Relaxed structures from a DFT study of a regular Si-Si bond near the interface of nitrided SiO2 on Si(001)

They can include metastable forms and reference structures, such as a clean host or a free molecule. Learned potentials proposed many of the starting structures, and made any amorphous part.

A periodic cell (H10N18O158Si338), relaxed in HSE06:
524
Lattice="12.1738 12.1738 0 -12.1738 12.1738 0 0.1774 0.0424 29.7856" pbc="T T T"
O 0.737 5.749 0.162
O -7.298 9.832 0.189
O 4.876 9.832 0.189
O 0.737 17.923 0.162
Si -1.473 11.729 0.345
Si 10.701 11.729 0.345
O -4.958 14.762 0.337
O 7.216 14.762 0.338
Si -10.561 12.468 0.379
Si 1.613 12.468 0.379
Si 4.021 5.374 0.579
Si -1.407 7.879 0.618
Si -5.805 10.361 0.626
Si 6.369 10.361 0.626
Si -3.411 15.219 0.576
Si 8.763 15.219 0.577
Si 4.021 17.547 0.579
Si -1.407 20.053 0.618
O 1.286 3.396 0.667
Si -8.748 9.271 0.731
Si 3.426 9.271 0.731
Si -6.393 14.086 0.682
Si 5.781 14.086 0.683
O 1.285 15.57 0.667
Si -3.677 6.988 0.751
Si -3.677 19.162 0.751
Si 0.071 6.335 1.58
Si 0.071 18.509 1.58
Si 1.409 2.2 1.774
Si -1.231 9.88 1.821
Si -2.38 13.432 1.752
Si 9.794 13.432 1.752
Si 1.409 14.374 1.774
Si -1.231 22.053 1.821
Si -3.561 4.958 1.908
Si 3.754 7.286 1.894
Si -4.823 8.639 1.917
Si 7.351 8.639 1.917
Si -7.319 15.833 1.922
Si 4.855 15.833 1.922
Si -3.561 17.132 1.908
Si 3.754 19.46 1.894
Si -9.752 10.931 1.968
Si 2.421 10.931 1.968
Si -6.071 12.206 2.016
Si 6.103 12.206 2.016
Si -0.533 1.838 3.121
Si -1.614 5.439 3.107
Si 1.837 6.754 3.14
Si -0.533 14.012 3.121
Si -1.614 17.613 3.107
Si 1.837 18.928 3.14
Si -4.147 12.787 3.229
Si 8.027 12.787 3.23
Si -5.436 16.494 3.215
Si 6.738 16.494 3.215
Si -6.616 7.914 3.255
Si 5.558 7.914 3.255
Si -3.007 9.284 3.255
Si 9.167 9.284 3.255
Si 0.598 10.301 3.254
Si -7.936 11.638 3.309
Si 4.237 11.638 3.309
Si -9.093 15.139 3.268
Si 3.08 15.139 3.268
Si 0.598 22.475 3.254
Si 0.037 0.021 4.542
Si -1.117 3.648 4.537
Si 2.431 4.882 4.497
Si -2.317 7.327 4.455
Si 0.037 12.195 4.542
Si -4.794 14.645 4.545
Si 7.379 14.645 4.545
Si -1.117 15.821 4.537
Si 2.431 17.056 4.497
Si -2.317 19.501 4.455
Si -6.025 6.103 4.613
Si 1.251 8.506 4.597
Si -7.276 9.757 4.577
Si 4.897 9.757 4.577
Si -6.025 18.277 4.613
Si 1.251 20.68 4.597
Si -3.596 11.025 4.671
Si 8.578 11.025 4.671
Si -8.472 13.414 4.701
Si 3.701 13.414 4.701
Si -2.966 3.078 5.9
Si 0.664 4.276 5.924
Si 4.27 5.487 5.891
Si -4.146 6.721 5.877
Si -0.573 7.917 5.928
Si -9.087 9.132 5.935
Si 3.087 9.132 5.935
Si -5.452 10.377 5.947
Si 6.722 10.377 5.947
Si -2.966 15.252 5.9
Si 0.664 16.45 5.923
Si 4.27 17.661 5.891
Si -4.146 18.895 5.877
Si -0.573 20.091 5.928
Si -1.744 11.609 5.969
Si 10.43 11.61 5.969
Si -10.337 12.791 5.964
Si 1.837 12.791 5.964
Si -6.599 14.031 5.958
Si 5.575 14.031 5.959
Si 1.263 2.467 7.3
Si -3.572 4.907 7.268
Si 0.047 6.1 7.283
Si 3.692 7.3 7.283
Si -4.8 8.532 7.26
Si 7.374 8.532 7.26
Si -1.154 9.75 7.293
Si -9.7 10.954 7.292
Si 2.473 10.954 7.292
Si -6.032 12.194 7.313
Si 6.141 12.194 7.313
Si -2.368 13.44 7.292
Si 9.806 13.44 7.292
Si 1.263 14.641 7.3
Si -7.257 15.862 7.281
Si 4.917 15.862 7.281
Si -3.572 17.081 7.268
Si 0.047 18.274 7.283
Si 3.692 19.474 7.283
Si -1.154 21.924 7.293
Si -6.636 7.913 8.621
Si 5.538 7.913 8.621
Si -2.992 9.148 8.639
Si 9.182 9.148 8.639
Si -7.873 11.578 8.644
Si 4.301 11.578 8.644
Si -4.188 12.8 8.64
Si 7.985 12.8 8.64
Si -5.422 16.486 8.624
Si 6.752 16.486 8.625
Si -0.554 1.868 8.66
Si 3.095 3.069 8.65
Si -1.765 5.513 8.651
Si 1.871 6.705 8.653
Si 0.67 10.335 8.661
Si -0.554 14.042 8.66
Si 3.095 15.242 8.65
Si -1.765 17.687 8.651
Si 1.871 18.879 8.653
Si 0.67 22.509 8.661
Si -1.143 3.704 10.006
Si 2.507 4.9 10.026
Si -6.023 6.121 10.021
Si 6.15 6.121 10.021
Si -2.386 7.333 10.019
Si 1.262 8.512 10.036
Si -7.271 9.733 9.986
Si 4.903 9.733 9.986
Si -3.595 10.968 9.997
Si 8.578 10.968 9.997
Si -12.11 12.185 9.978
Si 0.064 12.185 9.978
Si -8.488 13.404 9.989
Si 3.686 13.404 9.989
Si -4.805 14.641 9.961
Si 7.369 14.641 9.961
Si -1.143 15.877 10.006
Si 2.507 17.074 10.026
Si -2.386 19.507 10.019
Si 1.262 20.686 10.036
Si -2.981 3.095 11.319
Si -5.442 10.345 11.327
Si 6.732 10.345 11.327
Si -1.748 11.567 11.329
Si 10.425 11.568 11.329
Si -6.643 14.027 11.295
Si 5.531 14.027 11.295
Si -2.981 15.268 11.319
Si 0.683 4.286 11.38
Si 4.327 5.541 11.403
Si -4.201 6.72 11.395
Si -0.573 7.93 11.402
Si 3.087 9.125 11.389
Si -10.301 12.777 11.361
Si 1.873 12.777 11.361
Si 0.683 16.46 11.38
Si 4.327 17.715 11.403
Si -4.201 18.893 11.395
Si -0.573 20.104 11.402
Si 3.087 21.299 11.389
Si -6.09 12.182 12.628
Si 6.083 12.182 12.627
Si -2.333 13.433 12.61
Si 9.841 13.433 12.61
Si 1.313 2.443 12.707
Si -3.585 4.873 12.74
Si -4.833 8.554 12.738
Si 7.341 8.554 12.738
Si -9.748 10.939 12.741
Si 2.426 10.939 12.741
Si 1.313 14.616 12.707
Si -7.186 15.849 12.674
Si 4.988 15.849 12.674
Si -3.585 17.046 12.74
Si 0.043 6.094 12.751
Si 3.711 7.358 12.822
Si -1.173 9.776 12.753
Si 0.044 18.267 12.751
Si 3.711 19.531 12.822
Si -1.174 21.95 12.753
Si -4.21 12.834 13.841
Si 7.964 12.834 13.841
Si -0.526 1.814 14.028
Si -7.901 11.555 14.029
Si 4.273 11.555 14.029
Si -0.525 13.988 14.028
Si -8.983 15.228 14.01
Si 3.191 15.227 14.01
Si -1.758 5.419 14.121
Si 1.827 6.735 14.138
Si -3.012 9.182 14.087
Si 9.162 9.182 14.088
Si -5.4 16.423 14.105
Si 6.773 16.424 14.105
Si -1.758 17.593 14.121
Si 1.827 18.909 14.138
Si -6.604 7.979 14.188
Si 5.569 7.979 14.188
Si 0.614 10.354 14.184
Si 0.614 22.527 14.184
Si -3.639 11.132 15.29
Si 8.534 11.132 15.29
Si -4.76 14.529 15.346
Si 7.413 14.529 15.346
Si 2.523 4.842 15.354
Si -2.386 7.294 15.37
Si -8.414 13.397 15.369
Si 3.759 13.398 15.369
Si 2.523 17.015 15.354
Si -2.386 19.468 15.37
Si -1.13 3.563 15.476
Si -7.21 9.881 15.541
Si 4.963 9.881 15.541
Si 0.016 12.226 15.514
Si 12.19 12.226 15.514
Si -1.13 15.737 15.476
Si -6.007 18.223 15.485
Si 6.167 18.223 15.485
Si 1.182 8.526 15.59
Si 1.182 20.7 15.59
Si -6.412 13.446 16.603
Si 5.761 13.446 16.603
Si 0.881 3.862 16.693
Si 4.17 5.825 16.709
Si -4.245 6.977 16.718
Si -5.545 11.218 16.675
Si 6.628 11.218 16.675
Si -2.055 12.178 16.677
Si 10.119 12.178 16.676
Si -10.307 13.089 16.726
Si 1.867 13.089 16.726
Si -2.806 14.579 16.658
Si 9.368 14.579 16.658
Si 0.881 16.036 16.693
Si 4.17 17.999 16.709
Si -4.245 19.151 16.718
Si 3.19 8.895 16.798
Si 3.19 21.069 16.798
Si -0.798 8.085 16.875
H -1.38 9.457 16.925
Si -0.798 20.26 16.875
H -1.379 21.632 16.925
O 3.711 7.362 17.007
O -4.935 8.485 17.01
O 7.239 8.485 17.01
O 3.711 19.536 17.007
O 1.391 2.401 17.259
O 1.392 14.575 17.26
O 0.721 4.878 17.953
O -9.846 12.149 17.991
O 2.327 12.149 17.991
H -6.586 14.006 17.969
H 5.587 14.006 17.97
O 0.721 17.052 17.953
O -3.145 15.381 18.093
O 9.029 15.38 18.092
O 4.229 5.172 18.205
N -2.203 11.349 18.228
N 9.971 11.35 18.227
O 4.229 17.346 18.205
N -4.977 10.804 18.336
N 7.197 10.805 18.335
N -9.16 9.491 18.44
N 3.014 9.491 18.44
O 0.423 10.469 18.381
O 0.422 22.643 18.381
Si -5.132 9.104 18.511
Si 7.042 9.103 18.511
Si -10.214 10.799 18.813
Si 1.96 10.799 18.813
Si -3.761 6.687 19.012
O -6.603 8.751 19.036
O 5.57 8.751 19.036
Si -3.761 18.861 19.012
Si -3.692 11.67 19.077
Si 8.482 11.67 19.077
Si -0.985 7.469 19.228
Si -0.974 10.577 19.195
Si -0.985 19.643 19.228
Si -0.974 22.751 19.195
O -3.973 13.269 19.273
O 8.201 13.269 19.273
O -4.042 8.277 19.401
O 8.132 8.277 19.401
Si 0.839 5.225 19.524
O -5.016 5.834 19.545
Si -3.788 14.871 19.493
Si 8.386 14.87 19.493
Si 0.84 17.399 19.524
O -5.016 18.008 19.545
Si -8.101 8.743 19.608
Si 4.073 8.743 19.608
Si 3.812 5.593 19.719
N -2.221 6.208 19.663
O 0.426 6.791 19.701
Si 3.812 17.767 19.719
N -2.221 18.381 19.663
O 0.426 18.965 19.701
O 3.721 7.195 19.933
O -5.262 15.46 19.871
O 6.912 15.46 19.871
O 3.721 19.369 19.933
N -1.211 9.019 20.04
N -1.211 21.193 20.04
O 2.342 4.988 20.062
O 2.342 17.162 20.062
O -0.29 4.347 20.28
O -0.29 16.521 20.281
O -10.195 11.046 20.408
O 1.979 11.046 20.408
O -0.829 11.701 20.376
O 11.345 11.701 20.375
Si -5.626 16.899 20.536
Si 6.548 16.899 20.536
O -3.406 11.155 20.591
O 8.768 11.156 20.591
Si -1.806 4.799 20.692
O 4.95 4.921 20.657
Si -1.806 16.973 20.692
O 4.95 17.094 20.657
N -2.782 3.304 20.785
N -2.782 15.478 20.785
O -8.139 9.613 20.978
O 4.035 9.613 20.978
Si -2.082 11.679 21.402
Si 10.092 11.679 21.402
Si -9.261 10.578 21.641
Si 2.913 10.578 21.641
Si -1.444 9.024 21.777
Si -1.444 21.197 21.777
O -4.851 17.154 21.938
O 7.323 17.154 21.938
O -2.34 13.078 22.063
O 9.833 13.078 22.063
O -1.679 5.332 22.238
O -2.751 8.202 22.245
O -1.679 17.506 22.238
O -2.751 20.376 22.245
O -8.697 11.934 22.308
O 3.476 11.934 22.308
Si -2.864 14.574 22.296
Si 9.31 14.574 22.296
O -1.695 10.505 22.412
O 10.479 10.505 22.412
O -0.143 8.486 22.578
O -0.143 20.66 22.578
O 2.148 9.718 22.76
O 2.148 21.892 22.761
O -4.322 14.397 23.024
O 7.852 14.397 23.024
O -6.335 12.685 23.078
O 5.839 12.685 23.078
O -1.793 3.004 23.327
O -1.793 15.178 23.327
Si -5.132 5.642 23.384
Si -5.133 17.816 23.384
Si -1.188 4.482 23.531
O 5.444 5.542 23.468
O -4.731 7.203 23.535
Si -1.189 16.656 23.531
O 5.444 17.715 23.468
O -4.731 19.377 23.535
O 0.418 4.438 23.626
Si 0.929 9.12 23.612
Si -7.867 12.485 23.564
Si 4.307 12.485 23.564
O 0.417 16.612 23.626
Si 0.929 21.293 23.612
Si -3.435 8.168 23.722
Si -3.435 20.342 23.722
O 2.894 5.253 24.01
Si -5.191 13.4 23.979
Si 6.983 13.4 23.979
O 2.894 17.427 24.01
O -8.33 13.931 24.164
O 3.844 13.931 24.164
O -3.799 9.643 24.314
O 8.375 9.643 24.315
O -4.395 4.772 24.535
O -4.395 16.946 24.535
Si 4.371 5.434 24.637
O 1.394 7.924 24.593
O 0.355 10.287 24.558
O -4.268 12.241 24.572
O 7.906 12.241 24.572
Si 4.371 17.608 24.637
O 1.394 20.098 24.593
O 0.355 22.461 24.558
Si 1.573 4.651 24.724
H -2.509 7.539 24.657
O -8.002 11.389 24.748
O 4.172 11.389 24.748
Si 1.572 16.825 24.724
H -2.509 19.712 24.657
O -1.82 5.028 24.909
O -1.82 17.202 24.909
O -1.903 11.436 25.09
O 10.271 11.436 25.09
Si -3.457 10.99 25.162
Si 8.717 10.99 25.162
O -5.995 14.132 25.221
O 6.179 14.132 25.221
Si -7.55 14.631 25.433
Si 4.623 14.631 25.433
O 4.527 6.784 25.511
O -7.514 16.251 25.473
O 4.66 16.251 25.473
O 4.527 18.958 25.511
O 1.888 3.311 25.559
Si -3.214 4.635 25.642
O 1.888 15.485 25.559
Si -3.215 16.809 25.642
Si -0.528 10.911 25.742
Si -0.528 23.084 25.742
O 1.104 5.667 25.864
O -6.82 9.387 25.916
O 5.353 9.387 25.916
O 1.105 17.841 25.865
Si 0.88 7.235 25.962
Si 0.88 19.409 25.962
O -0.69 7.42 26.248
Si -7.817 10.655 26.158
Si 4.357 10.655 26.158
O -0.69 19.593 26.248
O -3.129 15.32 26.27
O 9.045 15.32 26.27
Si -6.921 7.859 26.481
Si 5.253 7.859 26.481
O -11.849 12.045 26.503
O 0.325 12.045 26.503
O -9.196 10.011 26.727
O 2.978 10.011 26.727
O -3.82 10.774 26.721
O 8.354 10.774 26.721
O -3.483 5.65 26.845
O -5.45 7.361 26.843
O 6.723 7.361 26.843
O -3.484 17.824 26.846
O -0.924 9.861 26.896
N -8.396 14.231 26.904
N 3.778 14.231 26.904
O -0.924 22.035 26.896
Si 2.29 2.936 27.083
Si 2.29 15.11 27.083
O 1.674 7.806 27.232
O 1.674 19.98 27.232
O -2.971 8.186 27.262
Si -1.374 8.392 27.333
O -7.335 11.757 27.26
O 4.838 11.757 27.26
O -2.97 20.36 27.262
Si -1.374 20.566 27.333
Si -4.035 7.001 27.504
O -1.376 13.684 27.493
O 10.798 13.684 27.493
Si -4.035 19.175 27.504
Si -2.783 14.449 27.6
Si 9.391 14.449 27.6
O 1.156 2.009 27.72
Si 2.855 8.745 27.739
O 1.156 14.183 27.719
Si 2.855 20.919 27.739
Si 0.062 0.847 27.769
O 4.27 7.945 27.766
Si 0.062 13.021 27.769
H -4.905 13.524 27.802
H 7.269 13.524 27.802
O 4.27 20.119 27.766
N -3.94 13.228 27.868
N 8.234 13.228 27.868
O 2.328 4.232 28.078
Si -3.729 11.556 28.136
Si 8.444 11.556 28.136
Si -7.967 13.033 28.058
Si 4.207 13.033 28.058
O 2.328 16.406 28.078
O -0.852 8.095 28.817
O -0.852 20.268 28.817
O -2.646 3.314 28.853
O -2.307 11.342 28.907
O 9.867 11.342 28.907
O -2.646 15.488 28.853
O -9.226 12.612 28.988
O 2.947 12.613 28.988
O -6.831 13.662 29.023
O 5.343 13.662 29.023
O -4.217 6.774 29.078
O -4.865 10.859 29.053
O 7.309 10.859 29.053
O -4.217 18.948 29.078
H 5.1 5.62 29.202
H 5.1 17.794 29.202
O 2.567 9.187 29.251
O 2.567 21.361 29.251
N 0.211 0.119 29.356
N 0.211 12.293 29.355
Si 2.081 4.686 29.631
Si 2.081 16.86 29.631
